Relaxed structures: Fm-3m CdF2(110) on P21/c LaTaO4(001)

2 cells of CdF2(110) on 1 of LaTaO4(001), with [001] along [010]; the film is strained by +3.4% and +0.1% in the plane and −1.5% along its normal. The learned potential PET-MAD placed the film on the substrate, for up to three pairs of terminations. DFT then relaxed up to 6 Å on each side of the interface, with the rest of the substrate held and the rest of the film rigid, and the same atoms of each slab alone.

The interface (20 Cd, 40 F, 10 La, 40 O and 10 Ta atoms), relaxed in r2SCAN+rVV10:
120
Lattice="5.5612 0 0 0 7.6174 0 0 0 50.4" pbc="T T F"
O 4.674 6.213 6.869
La 1.226 5.047 7.247
O 2.657 2.759 7.429
O 0.158 3.07 7.728
O 2.252 7.516 7.806
Ta 1.396 1.602 8.162
Ta 4.119 6.748 8.545
O 5.136 0.768 8.67
O 2.813 5.225 8.935
O 5.516 5.518 9.19
La 4.088 3.267 9.42
O 1.989 1.871 9.9
O 3.739 7.113 10.684
La 1.544 5.932 10.986
O 0.052 3.439 11.274
O 2.677 3.899 11.538
O 0.508 0.638 11.868
Ta 1.48 2.319 11.853
O 3.252 1.579 12.476
Ta 4.26 7.521 12.547
O 5.469 5.933 12.79
O 2.836 6.33 13.03
La 4.29 3.959 13.341
O 0.921 2.684 13.679
O 4.64 0.298 14.472
La 1.271 6.64 14.81
O 2.725 4.269 15.122
O 0.092 4.666 15.361
Ta 1.301 3.078 15.605
O 2.31 1.403 15.675
O 5.09 2.352 16.299
Ta 4.082 0.676 16.369
O 2.873 6.706 16.613
O 5.506 7.103 16.852
La 4.052 4.732 17.164
O 1.86 3.456 17.501
O 3.702 1.071 18.295
La 1.509 7.413 18.632
O 0.056 5.042 18.944
O 2.689 5.439 19.183
Ta 1.479 3.851 19.427
O 0.471 2.175 19.497
O 3.277 3.131 20.139
Ta 4.251 1.444 20.188
O 5.464 7.497 20.448
O 2.808 0.304 20.678
La 4.307 5.494 20.968
O 0.895 4.198 21.291
O 4.618 1.762 22.215
La 1.287 0.548 22.532
O 2.701 5.856 22.672
O 0.073 6.179 22.98
Ta 1.339 4.596 23.232
O 2.345 2.923 23.251
O 5.108 3.856 24.019
Ta 4.098 2.196 24.056
O 2.82 0.648 24.452
O 5.444 0.987 24.657
La 4.069 6.271 24.74
O 1.963 5.084 24.954
F 3.482 2.783 25.947
Cd 1.505 0.828 26.331
F 0.06 6.446 26.623
F 0.584 2.747 26.916
Cd 1.605 4.669 26.946
F 2.886 6.669 26.934
F 3.055 1.092 28.445
F 0.323 0.756 28.485
Cd 4.551 2.715 28.503
F 3.135 4.524 28.531
Cd 4.448 6.65 28.593
F 0.238 4.728 28.698
Cd 1.728 0.888 30.356
F 0.357 2.738 30.381
F 3.065 6.589 30.352
F 3.123 2.776 30.454
Cd 1.73 4.653 30.452
F 0.328 6.609 30.453
F 0.34 0.868 32.272
F 3.129 0.868 32.272
Cd 4.515 2.771 32.272
F 0.34 4.677 32.272
F 3.129 4.677 32.272
Cd 4.515 6.58 32.272
Cd 1.735 0.867 34.145
F 0.348 2.773 34.145
F 3.12 2.772 34.145
Cd 1.735 4.675 34.145
F 0.348 6.581 34.145
F 3.12 6.581 34.145
F 0.34 0.868 36.019
F 3.129 0.868 36.019
Cd 4.515 2.771 36.018
F 0.34 4.677 36.019
F 3.129 4.677 36.019
Cd 4.515 6.58 36.018
Cd 1.735 0.867 37.892
F 0.348 2.773 37.892
F 3.12 2.772 37.892
Cd 1.735 4.675 37.892
F 0.348 6.581 37.892
F 3.12 6.581 37.892
Cd 4.516 2.77 39.721
Cd 4.516 6.579 39.721
F 0.34 0.867 39.758
F 3.13 0.866 39.757
F 0.34 4.675 39.758
F 3.13 4.675 39.757
F 0.383 2.771 41.576
F 3.087 2.771 41.576
F 0.383 6.58 41.576
F 3.087 6.58 41.576
Cd 1.736 0.867 41.724
Cd 1.736 4.676 41.724
Cd 4.518 2.774 43.315
Cd 4.518 6.583 43.315
F 0.243 0.868 43.516
F 3.223 0.871 43.521
F 0.243 4.676 43.516
F 3.223 4.679 43.521

The strained slab of Fm-3m CdF2(110) alone (20 Cd and 40 F atoms), relaxed in r2SCAN+rVV10:
60
Lattice="5.5612 0 0 0 7.6174 0 0 0 30.24" pbc="T T F"
F 0.448 2.783 6.698
F 3.026 2.783 6.698
F 0.447 6.593 6.696
F 3.026 6.592 6.697
Cd 1.738 0.879 6.892
Cd 1.737 4.688 6.889
Cd 4.518 2.782 8.497
Cd 4.518 6.592 8.496
F 0.311 0.878 8.624
F 3.165 0.878 8.622
F 0.311 4.687 8.622
F 3.164 4.687 8.621
F 0.353 2.781 10.438
F 3.123 2.783 10.44
F 0.352 6.592 10.438
F 3.124 6.59 10.439
Cd 1.739 0.878 10.479
Cd 1.738 4.687 10.479
F 0.344 0.878 12.31
F 3.133 0.878 12.31
Cd 4.519 2.78 12.31
F 0.344 4.686 12.31
F 3.133 4.686 12.31
Cd 4.519 6.589 12.31
Cd 1.738 0.876 14.183
F 0.352 2.782 14.183
F 3.124 2.782 14.183
Cd 1.738 4.685 14.183
F 0.352 6.591 14.183
F 3.124 6.59 14.183
F 0.344 0.878 16.056
F 3.133 0.878 16.056
Cd 4.519 2.78 16.056
F 0.344 4.686 16.056
F 3.133 4.686 16.056
Cd 4.519 6.589 16.056
Cd 1.738 0.876 17.929
F 0.352 2.782 17.929
F 3.124 2.782 17.929
Cd 1.738 4.685 17.929
F 0.352 6.591 17.929
F 3.124 6.59 17.929
F 0.344 0.876 19.796
F 3.134 0.876 19.795
Cd 4.519 2.78 19.759
F 0.344 4.685 19.796
F 3.134 4.684 19.795
Cd 4.519 6.588 19.759
F 0.387 2.78 21.613
F 3.091 2.78 21.613
F 0.387 6.589 21.613
F 3.091 6.589 21.613
Cd 1.74 0.876 21.761
Cd 1.74 4.685 21.761
Cd 4.522 2.784 23.353
Cd 4.522 6.592 23.353
F 0.247 0.877 23.554
F 3.227 0.88 23.559
F 0.247 4.686 23.554
F 3.227 4.689 23.559
